Relaxed structures: P21/m V2O5(001) on P-3m1 Ge2Sb2Te5(0001)

2 cells of V2O5(001) on 3 of Ge2Sb2Te5(0001), with [1-10] along [1-100]; the film is strained by +3.5% and +1.9% in the plane and −1.7% along its normal. The learned potential PET-MAD placed the film on the substrate, for up to three pairs of terminations. DFT then relaxed up to 6 Å on each side of the interface, with the rest of the substrate held and the rest of the film rigid, and the same atoms of each slab alone.

The strained slab of P21/m V2O5(001) alone (60 O and 24 V atoms), relaxed in r2SCAN+rVV10:
84
Lattice="0 7.3495 0 -6.3649 -3.6748 0 0 0 33.6" pbc="T T F"
O -4.612 -0.576 6.536
O -1.429 1.261 6.536
O -3.49 4.842 7.901
O -0.307 6.679 7.9
V -4.406 -0.932 8.038
V -1.224 0.906 8.038
O -6.025 -1.814 8.605
O -2.842 0.024 8.605
O -5.41 0.765 8.724
O -2.227 2.603 8.725
V -6.212 2.058 9.297
V -3.029 3.896 9.298
O -4.709 3.273 9.679
O -1.526 5.11 9.679
O -4.122 -1.436 10.214
O -0.94 0.402 10.215
V -5.81 -2.05 10.594
V -2.627 -0.213 10.594
O -3.433 1.079 11.157
O -0.251 2.916 11.157
O -5.989 1.819 11.29
O -2.806 3.656 11.29
V -4.411 2.787 11.854
V -1.229 4.624 11.854
O -5.344 -3.007 11.987
O -2.161 -1.169 11.988
O -4.63 -0.624 13.337
O -1.447 1.213 13.337
O -4.202 2.471 13.37
O -1.02 4.309 13.37
O -3.512 4.888 14.751
O -0.33 6.726 14.751
V -4.426 -0.923 14.872
V -1.244 0.914 14.872
O -6.043 -1.765 15.458
O -2.86 0.072 15.458
O -5.398 0.848 15.515
O -2.216 2.685 15.515
V -6.211 2.078 16.161
V -3.028 3.915 16.161
O -4.707 3.273 16.531
O -1.525 5.11 16.531
O -4.142 -1.4 17.05
O -0.96 0.438 17.05
V -5.8 -2.029 17.424
V -2.618 -0.191 17.424
O -3.446 1.027 18.073
O -5.988 1.802 18.125
O -0.264 2.864 18.073
O -2.805 3.639 18.125
V -4.423 2.8 18.71
V -1.241 4.637 18.71
O -5.34 -3.012 18.834
O -2.157 -1.175 18.834
O -4.648 -0.591 20.212
O -1.466 1.246 20.212
O -4.221 2.504 20.245
O -1.038 4.341 20.245
O -3.531 4.921 21.626
O -0.349 6.759 21.626
V -4.459 -0.899 21.736
V -1.277 0.938 21.736
O -6.072 -1.751 22.316
O -2.889 0.086 22.316
O -5.443 0.812 22.436
O -2.26 2.65 22.436
V -6.249 2.092 23.013
V -3.067 3.929 23.013
O -4.733 3.32 23.357
O -1.551 5.157 23.357
O -4.185 -1.349 23.944
O -1.003 0.489 23.944
V -5.848 -1.963 24.298
V -2.666 -0.125 24.298
O -3.464 1.154 24.889
O -0.281 2.991 24.889
O -6.028 1.885 24.982
O -2.846 3.722 24.982
V -4.471 2.858 25.568
V -1.288 4.696 25.568
O -5.387 -2.938 25.692
O -2.205 -1.1 25.692
O -4.267 2.51 27.071
O -1.085 4.347 27.071
